Relaxed structures: I4/mmm CaO2(001) on Fd-3m Si(111)

8 cells of CaO2(001) on 7 of Si(111), with [010] along [1-21]; the film is strained by +2.7% and +1.6% in the plane and −1.7% along its normal. The learned potential PET-MAD placed the film on the substrate, for up to three pairs of terminations. DFT then relaxed up to 6 Å on each side of the interface, with the rest of the substrate held and the rest of the film rigid, and the same atoms of each slab alone.

The interface (48 Ca, 7 H, 96 O and 112 Si atoms), relaxed in r2SCAN+rVV10:
263
Lattice="0 6.6516 0 -13.441 -3.3258 0 0 0 57.6" pbc="T T F"
H -13.43 -3.32 6.652
H -11.509 0.006 6.652
H -7.669 0.006 6.652
H -3.829 0.006 6.652
H -9.589 3.332 6.652
H -5.749 3.332 6.652
H -1.909 3.332 6.652
Si -13.432 -3.322 8.145
Si -11.512 0.004 8.145
Si -7.672 0.004 8.145
Si -3.832 0.004 8.145
Si -9.592 3.33 8.145
Si -5.752 3.33 8.145
Si -1.911 3.33 8.145
Si -11.513 -2.215 8.902
Si -13.433 1.111 8.902
Si -9.593 1.111 8.902
Si -5.753 1.111 8.902
Si -1.913 1.111 8.902
Si -7.673 4.437 8.902
Si -3.833 4.437 8.902
Si -11.512 -2.214 11.251
Si -13.432 1.112 11.251
Si -9.591 1.112 11.251
Si -5.751 1.112 11.251
Si -1.911 1.112 11.251
Si -7.671 4.438 11.251
Si -3.831 4.438 11.251
Si -13.431 -1.106 12.03
Si -9.591 -1.106 12.03
Si -5.751 -1.106 12.03
Si -11.511 2.22 12.03
Si -7.671 2.22 12.03
Si -3.831 2.22 12.03
Si -1.911 5.546 12.03
Si -9.601 -1.109 14.377
Si -5.76 -1.109 14.377
Si -11.521 2.217 14.377
Si -7.681 2.217 14.377
Si -3.84 2.217 14.377
Si 0 2.217 14.377
Si -1.92 5.543 14.377
Si -11.521 0 15.161
Si -7.681 0 15.161
Si -3.84 0 15.161
Si 0 0 15.161
Si -9.601 3.326 15.161
Si -5.76 3.326 15.161
Si -1.92 3.326 15.161
Si -11.521 0 17.512
Si -7.681 0 17.512
Si -3.84 0 17.512
Si 0 0 17.512
Si -9.601 3.326 17.512
Si -5.76 3.326 17.512
Si -1.92 3.326 17.512
Si -11.521 -2.217 18.296
Si -9.601 1.109 18.296
Si -5.76 1.109 18.296
Si -1.92 1.109 18.296
Si -7.681 4.434 18.296
Si -3.84 4.434 18.296
Si 0 4.434 18.296
Si -11.521 -2.217 20.648
Si -9.601 1.109 20.648
Si -5.76 1.109 20.648
Si -1.92 1.109 20.648
Si -7.681 4.434 20.648
Si -3.84 4.434 20.648
Si 0 4.434 20.648
Si -9.601 -1.109 21.432
Si -5.76 -1.109 21.432
Si -11.521 2.217 21.432
Si -7.681 2.217 21.432
Si -3.84 2.217 21.432
Si 0 2.217 21.432
Si -1.92 5.543 21.432
Si -9.601 -1.109 23.784
Si -5.76 -1.109 23.784
Si -11.521 2.217 23.784
Si -7.681 2.217 23.784
Si -3.84 2.217 23.784
Si 0 2.217 23.784
Si -1.92 5.543 23.784
Si -11.521 0 24.567
Si -7.681 0 24.567
Si -3.84 0 24.567
Si 0 0 24.567
Si -9.601 3.326 24.567
Si -5.76 3.326 24.567
Si -1.92 3.326 24.567
Si -11.584 0.021 26.935
Si -3.905 0.017 26.884
Si -0.068 0.023 26.875
Si -9.642 3.339 26.948
Si -2.006 3.37 26.913
Si -7.756 0.016 26.953
Si -5.816 3.336 26.951
Si -1.99 1.139 27.619
Si -11.608 -2.219 27.672
Si -5.804 1.094 27.718
Si -3.917 4.495 27.747
Si -0.091 4.48 27.671
Si -9.69 1.131 27.796
Si -7.724 4.456 27.788
Si -2.04 1.216 29.925
Si -11.828 -2.187 29.988
Si -0.253 4.502 30.005
Si -5.668 1.088 30.055
Si -7.977 4.229 30.14
Si -3.932 4.554 30.119
Si -9.527 0.898 30.163
Si -0.21 2.34 30.821
Si -3.881 2.357 30.828
Si -9.905 -1.306 30.868
Si -7.612 2.023 30.865
Si -2.071 5.741 30.859
Si -12.046 2.382 31.06
O -10.6 1.654 31.236
O -6.987 -1.661 31.251
Si -5.54 -0.908 31.392
O -10.105 -1.245 32.445
O -7.449 2.109 32.446
O -0.26 2.342 32.405
O -3.786 2.371 32.412
O -2.107 -0.324 32.482
O -12.796 2.323 32.593
O -5.247 -0.801 32.989
O -2.085 5.501 33.74
O -12.016 2.338 33.871
Ca -10.322 0.461 34.134
Ca -3.73 0.821 34.064
Ca -0.354 0.808 34.091
Ca -7.256 3.746 34.134
Ca -7.17 0.717 34.24
Ca -3.76 3.775 34.165
Ca -0.305 3.797 34.15
Ca -10.354 4.064 34.27
O -12.108 -1.012 34.704
O -8.614 -1.033 34.706
O -8.868 2.267 34.741
O -5.434 2.31 34.695
O -2.053 2.314 34.71
O -3.622 0.54 36.441
O -0.33 0.563 36.441
O -6.837 0.562 36.485
O -10.602 0.847 36.468
O -10.501 4.032 36.476
O -6.936 4.072 36.468
O -3.738 4.188 36.464
O -0.439 4.206 36.466
Ca -8.748 -1.057 37.023
Ca -12.15 -1.019 36.987
Ca -5.415 2.289 36.99
Ca -2.059 2.264 36.987
Ca -8.839 2.275 37.062
Ca -12.191 2.278 37.423
Ca -2.108 5.595 37.416
Ca -5.468 -1.08 37.469
O -10.546 0.517 37.92
O -7.186 0.517 37.92
O -3.826 0.517 37.92
O -0.465 0.517 37.92
O -10.546 3.843 37.92
O -7.186 3.843 37.92
O -3.826 3.843 37.92
O -0.465 3.843 37.92
O -12.226 -1.145 39.682
O -8.865 -1.145 39.682
O -5.505 -1.145 39.682
O -12.226 2.18 39.682
O -8.865 2.18 39.682
O -5.505 2.18 39.682
O -2.145 2.18 39.682
O -2.145 5.506 39.682
Ca -10.546 0.517 40.431
Ca -7.186 0.517 40.431
Ca -3.826 0.517 40.431
Ca -0.465 0.517 40.431
Ca -10.546 3.843 40.431
Ca -7.186 3.843 40.431
Ca -3.826 3.843 40.431
Ca -0.465 3.843 40.431
O -12.226 -1.146 41.179
O -8.866 -1.146 41.179
O -5.506 -1.146 41.179
O -12.226 2.18 41.179
O -8.866 2.18 41.179
O -5.506 2.18 41.179
O -2.146 2.18 41.179
O -2.146 5.506 41.179
O -10.546 0.517 42.941
O -7.185 0.517 42.941
O -3.825 0.517 42.941
O -0.465 0.517 42.941
O -10.546 3.843 42.941
O -7.185 3.843 42.941
O -3.825 3.843 42.941
O -0.465 3.843 42.941
Ca -12.226 -1.146 43.69
Ca -8.866 -1.146 43.69
Ca -5.506 -1.146 43.69
Ca -12.226 2.18 43.69
Ca -8.866 2.18 43.69
Ca -5.506 2.18 43.69
Ca -2.146 2.18 43.69
Ca -2.146 5.506 43.69
O -10.546 0.517 44.439
O -7.186 0.517 44.439
O -3.826 0.517 44.439
O -0.465 0.517 44.439
O -10.546 3.843 44.439
O -7.186 3.843 44.439
O -3.826 3.843 44.439
O -0.465 3.843 44.439
O -12.226 -1.145 46.201
O -8.865 -1.145 46.201
O -5.505 -1.145 46.201
O -12.226 2.18 46.201
O -8.865 2.18 46.201
O -5.505 2.18 46.201
O -2.145 2.18 46.201
O -2.145 5.506 46.201
Ca -10.688 0.529 46.902
Ca -7.328 0.529 46.902
Ca -3.968 0.529 46.902
Ca -0.608 0.529 46.902
Ca -10.688 3.855 46.902
Ca -7.328 3.855 46.902
Ca -3.968 3.855 46.902
Ca -0.608 3.855 46.902
O -12.566 -1.118 47.654
O -9.205 -1.118 47.654
O -5.845 -1.118 47.654
O -12.566 2.208 47.654
O -9.205 2.208 47.654
O -5.845 2.208 47.654
O -2.485 2.208 47.654
O -2.485 5.534 47.654
O -10.68 0.538 49.436
O -7.32 0.538 49.436
O -3.959 0.538 49.436
O -0.599 0.538 49.436
O -10.68 3.863 49.436
O -7.32 3.863 49.436
O -3.959 3.863 49.436
O -0.599 3.863 49.436
Ca -12.383 -1.139 50.112
Ca -9.023 -1.139 50.112
Ca -5.662 -1.139 50.112
Ca -12.383 2.186 50.112
Ca -9.023 2.186 50.112
Ca -5.662 2.186 50.112
Ca -2.302 2.186 50.112
Ca -2.302 5.512 50.112
O -10.739 0.507 50.939
O -7.379 0.507 50.939
O -4.019 0.506 50.939
O -0.658 0.506 50.939
O -10.739 3.832 50.939
O -7.379 3.832 50.939
O -4.019 3.832 50.939
O -0.658 3.832 50.939

The strained slab of I4/mmm CaO2(001) alone (48 Ca and 96 O atoms), relaxed in r2SCAN+rVV10:
144
Lattice="0 6.6516 0 -13.441 -3.3258 0 0 0 30.72" pbc="T T F"
O -9.424 -1.384 6.558
O -12.781 -0.96 6.555
O -6.066 -0.952 6.559
O -9.424 1.942 6.558
O -2.7 1.935 6.557
O -12.781 2.366 6.553
O -6.063 2.373 6.56
O -2.701 5.261 6.555
Ca -10.928 0.307 7.305
Ca -4.204 0.3 7.304
Ca -7.567 0.683 7.306
Ca -0.843 0.674 7.307
Ca -10.928 3.633 7.304
Ca -4.202 3.626 7.307
Ca -7.567 4.009 7.305
Ca -0.844 4 7.304
O -12.458 -1.365 7.966
O -5.733 -1.37 7.964
O -9.097 -0.973 7.966
O -12.459 1.962 7.965
O -5.733 1.956 7.966
O -2.373 2.346 7.966
O -9.098 2.354 7.966
O -2.375 5.67 7.964
O -11.07 -2.65 9.715
O -7.707 0.31 9.716
O -0.989 0.309 9.716
O -11.07 0.677 9.715
O -4.348 0.67 9.714
O -7.707 3.636 9.715
O -0.988 3.636 9.716
O -4.348 3.996 9.715
Ca -9.223 -1.267 10.44
Ca -12.583 -1.071 10.443
Ca -5.863 -1.074 10.441
Ca -9.223 2.059 10.441
Ca -2.503 2.058 10.44
Ca -12.583 2.255 10.443
Ca -5.862 2.251 10.441
Ca -2.503 5.384 10.44
O -10.776 0.495 11.161
O -7.416 0.495 11.161
O -4.056 0.495 11.161
O -0.695 0.495 11.161
O -10.776 3.821 11.161
O -7.416 3.821 11.161
O -4.056 3.821 11.161
O -0.695 3.821 11.161
O -12.455 -1.167 12.923
O -9.095 -1.167 12.923
O -5.735 -1.167 12.923
O -12.455 2.159 12.923
O -9.095 2.159 12.923
O -5.735 2.159 12.923
O -2.375 2.159 12.923
O -2.375 5.484 12.923
Ca -10.776 0.495 13.672
Ca -7.416 0.495 13.672
Ca -4.055 0.495 13.672
Ca -0.695 0.495 13.672
Ca -10.776 3.821 13.672
Ca -7.416 3.821 13.672
Ca -4.055 3.821 13.672
Ca -0.695 3.821 13.672
O -12.456 -1.167 14.421
O -9.096 -1.167 14.421
O -5.736 -1.168 14.421
O -12.456 2.158 14.421
O -9.096 2.158 14.421
O -5.736 2.158 14.421
O -2.375 2.158 14.421
O -2.375 5.484 14.421
O -10.775 0.496 16.183
O -7.415 0.496 16.183
O -4.055 0.496 16.183
O -0.695 0.496 16.183
O -10.775 3.822 16.183
O -7.415 3.821 16.183
O -4.055 3.821 16.183
O -0.695 3.821 16.183
Ca -12.456 -1.168 16.932
Ca -9.096 -1.168 16.932
Ca -5.736 -1.168 16.932
Ca -12.456 2.158 16.932
Ca -9.096 2.158 16.932
Ca -5.736 2.158 16.932
Ca -2.375 2.158 16.932
Ca -2.375 5.484 16.932
O -10.776 0.495 17.68
O -7.416 0.495 17.68
O -4.056 0.495 17.68
O -0.695 0.495 17.68
O -10.776 3.821 17.68
O -7.416 3.821 17.68
O -4.056 3.821 17.68
O -0.695 3.821 17.68
O -12.455 -1.167 19.442
O -9.095 -1.167 19.442
O -5.735 -1.167 19.442
O -12.455 2.159 19.442
O -9.095 2.159 19.442
O -5.735 2.159 19.442
O -2.375 2.159 19.442
O -2.375 5.484 19.442
Ca -10.918 0.508 20.144
Ca -7.558 0.508 20.144
Ca -4.198 0.508 20.144
Ca -0.837 0.508 20.144
Ca -10.918 3.833 20.144
Ca -7.558 3.833 20.144
Ca -4.198 3.833 20.144
Ca -0.837 3.833 20.144
O -12.795 -1.139 20.895
O -9.435 -1.139 20.895
O -6.075 -1.139 20.895
O -12.795 2.186 20.895
O -9.435 2.186 20.895
O -6.075 2.186 20.895
O -2.715 2.186 20.895
O -2.715 5.512 20.895
O -10.91 0.516 22.678
O -7.55 0.516 22.678
O -4.189 0.516 22.678
O -0.829 0.516 22.678
O -10.91 3.842 22.678
O -7.55 3.842 22.678
O -4.189 3.842 22.678
O -0.829 3.842 22.678
Ca -12.613 -1.161 23.353
Ca -9.252 -1.161 23.353
Ca -5.892 -1.161 23.353
Ca -12.613 2.165 23.353
Ca -9.252 2.165 23.353
Ca -5.892 2.165 23.353
Ca -2.532 2.165 23.353
Ca -2.532 5.49 23.353
O -10.969 0.485 24.18
O -7.609 0.485 24.18
O -4.248 0.485 24.18
O -0.888 0.485 24.18
O -10.969 3.811 24.18
O -7.609 3.811 24.18
O -4.248 3.811 24.18
O -0.888 3.811 24.18
